Relaxed structures from a DFT study of MoOI3 adsorbed on Si-terminated hexagonal MoSi2(10-11)

They can include metastable forms and reference structures, such as a clean host or a free molecule. Learned potentials proposed many of the starting structures, and made any amorphous part.

A slab (I3Mo19OSi42), relaxed in rev-vdW-DF2 with the first 27 atoms held:
65
Lattice="10.3614 0 0 -1.1248 10.3002 0 0 0 22.5" pbc="T T F"
Si 4.466 0.665 6
Si 9.451 2.389 6.018
Si 7.545 4.098 6
Si 2.169 5.822 6.018
Si 0.262 7.532 6
Si 5.248 9.255 6.018
Si 1.502 1.751 6.596
Si 4.58 5.184 6.596
Si 7.659 8.617 6.596
Si 7.383 1.099 7.139
Mo 5.476 2.832 7.148
Si 0.1 4.532 7.139
Mo 8.555 6.265 7.148
Si 3.179 7.965 7.139
Mo 1.273 9.699 7.148
Mo 9.818 0.487 7.717
Mo 2.536 3.92 7.717
Mo 5.614 7.354 7.717
Si 3.408 1.566 8.296
Mo 8.417 3.292 8.287
Si 6.487 4.999 8.296
Mo 1.134 6.726 8.287
Si -0.796 8.433 8.296
Mo 4.213 10.159 8.287
Si 0.491 2.657 8.839
Si 3.57 6.09 8.839
Si 6.649 9.524 8.839
Si 1.386 0.368 9.376
Si 6.377 2.093 9.413
Si 4.462 3.804 9.367
Si 9.448 5.546 9.448
Si 7.546 7.232 9.377
Si 2.16 8.948 9.427
Si 8.766 1.452 10.069
Si 1.468 4.926 10.077
Si 4.58 8.352 10.084
Si 4.3 0.802 10.496
Si 7.303 4.241 10.529
Mo 5.453 5.997 10.5
Mo 8.514 9.392 10.476
Mo 2.303 2.534 10.558
Si 0.095 7.668 10.558
Mo 6.731 0.194 11.206
Mo 9.685 3.613 11.19
Mo 2.528 7.078 11.214
Mo 5.248 3.034 11.6
Mo 1.063 9.908 11.612
Mo 8.41 6.526 11.674
Si 0.273 1.236 11.823
Si 3.388 4.725 11.819
Si 6.471 8.138 11.821
Si 3.492 9.337 12.256
Si 7.616 2.426 12.353
Si 1.356 3.862 12.629
Si 3.481 1.53 12.711
Si 0.5 6.434 12.714
Si 8.797 0.038 12.845
Si 9.384 8.68 12.823
Si 5.948 5.004 12.918
Si 4.609 6.935 12.889
O 7.554 5.478 13.333
Mo 9.347 4.558 13.551
I 1.156 3.005 15.018
I 7.794 2.767 15.145
I -0.127 6.623 15.471

A slab (I3Mo19OSi42), relaxed in rev-vdW-DF2 with the first 27 atoms held:
65
Lattice="10.3614 0 0 -1.1248 10.3002 0 0 0 22.5" pbc="T T F"
Si 4.466 0.665 6
Si 9.451 2.389 6.018
Si 7.545 4.098 6
Si 2.169 5.822 6.018
Si 0.262 7.532 6
Si 5.248 9.255 6.018
Si 1.502 1.751 6.596
Si 4.58 5.184 6.596
Si 7.659 8.617 6.596
Si 7.383 1.099 7.139
Mo 5.476 2.832 7.148
Si 0.1 4.532 7.139
Mo 8.555 6.265 7.148
Si 3.179 7.965 7.139
Mo 1.273 9.699 7.148
Mo 9.818 0.487 7.717
Mo 2.536 3.92 7.717
Mo 5.614 7.354 7.717
Si 3.408 1.566 8.296
Mo 8.417 3.292 8.287
Si 6.487 4.999 8.296
Mo 1.134 6.726 8.287
Si -0.796 8.433 8.296
Mo 4.213 10.159 8.287
Si 0.491 2.657 8.839
Si 3.57 6.09 8.839
Si 6.649 9.524 8.839
Si 1.387 0.357 9.401
Si 6.367 2.105 9.409
Si 4.461 3.797 9.359
Si 9.455 5.537 9.387
Si 7.555 7.25 9.384
Si 2.16 8.951 9.421
Si 4.569 8.326 10.05
Si 8.766 1.453 10.067
Si 1.506 4.897 10.061
Si 4.29 0.788 10.479
Mo 5.436 5.975 10.479
Mo 2.335 2.505 10.551
Si 7.334 4.241 10.562
Si 0.081 7.668 10.553
Mo 8.558 9.425 10.566
Mo 6.698 0.18 11.144
Mo 9.766 3.685 11.095
Mo 2.521 7.036 11.165
Mo 5.256 3.032 11.572
Mo 8.344 6.409 11.607
Si 0.29 1.392 11.734
Mo 1.088 9.878 11.7
Si 6.382 8.007 11.82
Si 3.469 4.72 11.879
Si 0.4 5.844 12.233
Si 3.503 9.247 12.223
Si 7.586 2.434 12.277
Si 3.558 1.526 12.726
Si 1.416 3.618 12.671
Si 6.253 5.101 12.825
Si 4.575 6.864 12.909
Si 7.195 10.181 12.863
Si 9.123 8.173 13.031
O 0.312 8.846 13.364
Mo 0.07 0.108 13.795
I 8.475 2.22 14.795
I 1.872 2.255 14.949
I 9.192 9.509 16.408

A slab (I3Mo19OSi42), relaxed in rev-vdW-DF2 with the first 27 atoms held:
65
Lattice="10.3614 0 0 -1.1248 10.3002 0 0 0 22.5" pbc="T T F"
Si 4.466 0.665 6
Si 9.451 2.389 6.018
Si 7.545 4.098 6
Si 2.169 5.822 6.018
Si 0.262 7.532 6
Si 5.248 9.255 6.018
Si 1.502 1.751 6.596
Si 4.58 5.184 6.596
Si 7.659 8.617 6.596
Si 7.383 1.099 7.139
Mo 5.476 2.832 7.148
Si 0.1 4.532 7.139
Mo 8.555 6.265 7.148
Si 3.179 7.965 7.139
Mo 1.273 9.699 7.148
Mo 9.818 0.487 7.717
Mo 2.536 3.92 7.717
Mo 5.614 7.354 7.717
Si 3.408 1.566 8.296
Mo 8.417 3.292 8.287
Si 6.487 4.999 8.296
Mo 1.134 6.726 8.287
Si -0.796 8.433 8.296
Mo 4.213 10.159 8.287
Si 0.491 2.657 8.839
Si 3.57 6.09 8.839
Si 6.649 9.524 8.839
Si 1.392 0.368 9.36
Si 6.357 2.105 9.395
Si 4.469 3.817 9.386
Si 9.465 5.522 9.405
Si 7.551 7.215 9.369
Si 2.148 8.963 9.426
Si 8.763 1.466 10.072
Si 1.515 4.895 10.057
Si 4.531 8.343 10.086
Mo 2.342 2.537 10.472
Si 7.387 4.232 10.528
Mo 8.487 9.391 10.497
Si 4.251 0.808 10.561
Mo 5.467 5.997 10.579
Si 0.068 7.685 10.624
Mo 6.672 0.249 11.107
Mo 2.509 7.044 11.137
Mo 9.808 3.608 11.185
Mo 5.273 3.007 11.6
Mo 8.371 6.445 11.632
Mo 1.032 9.92 11.617
Si 6.48 8.273 11.68
Si 0.351 1.308 11.759
Si 3.36 4.661 11.845
Si 0.478 5.753 12.192
Si 7.717 2.365 12.262
Si 3.405 9.363 12.326
Si 3.222 1.726 12.835
Si 6.465 4.755 12.828
Si 1.533 3.438 12.87
Si 4.364 7.191 12.857
Si 8.456 0.038 12.989
Si -0.989 9.065 12.983
O 8.745 7.523 13.422
Mo 6.732 6.897 13.791
I 4.289 5.991 15.141
I 6.294 9.392 15.278
I 8.025 5.833 15.995

A slab (I3Mo19OSi42), relaxed in rev-vdW-DF2 with the first 27 atoms held:
65
Lattice="10.3614 0 0 -1.1248 10.3002 0 0 0 22.5" pbc="T T F"
Si 4.466 0.665 6
Si 9.451 2.389 6.018
Si 7.545 4.098 6
Si 2.169 5.822 6.018
Si 0.262 7.532 6
Si 5.248 9.255 6.018
Si 1.502 1.751 6.596
Si 4.58 5.184 6.596
Si 7.659 8.617 6.596
Si 7.383 1.099 7.139
Mo 5.476 2.832 7.148
Si 0.1 4.532 7.139
Mo 8.555 6.265 7.148
Si 3.179 7.965 7.139
Mo 1.273 9.699 7.148
Mo 9.818 0.487 7.717
Mo 2.536 3.92 7.717
Mo 5.614 7.354 7.717
Si 3.408 1.566 8.296
Mo 8.417 3.292 8.287
Si 6.487 4.999 8.296
Mo 1.134 6.726 8.287
Si -0.796 8.433 8.296
Mo 4.213 10.159 8.287
Si 0.491 2.657 8.839
Si 3.57 6.09 8.839
Si 6.649 9.524 8.839
Si 1.387 0.356 9.393
Si 6.366 2.11 9.41
Si 4.462 3.8 9.362
Si 9.456 5.542 9.391
Si 7.556 7.253 9.391
Si 2.156 8.944 9.418
Si 8.764 1.451 10.058
Si 1.506 4.896 10.067
Si 4.568 8.325 10.051
Si 4.286 0.787 10.476
Mo 5.434 5.976 10.482
Mo 2.338 2.504 10.552
Si 7.334 4.248 10.57
Si 0.068 7.671 10.569
Mo 8.558 9.43 10.552
Mo 6.691 0.181 11.128
Mo 9.764 3.69 11.097
Mo 2.52 7.033 11.168
Mo 5.257 3.028 11.578
Mo 8.347 6.417 11.624
Si 0.291 1.4 11.701
Mo 1.077 9.868 11.69
Si 6.39 8.003 11.831
Si 3.476 4.721 11.887
Si 0.398 5.849 12.231
Si 3.498 9.258 12.223
Si 7.586 2.424 12.277
Si 3.548 1.516 12.726
Si 1.411 3.606 12.678
Si 6.255 5.106 12.831
Si 7.224 10.166 12.793
Si 4.569 6.867 12.909
Si 9.137 8.057 13.25
O 0.317 8.851 13.348
Mo 0.089 0.112 13.7
I 8.557 2.129 14.825
I 1.901 2.026 15.011
I 8.859 8.371 15.88
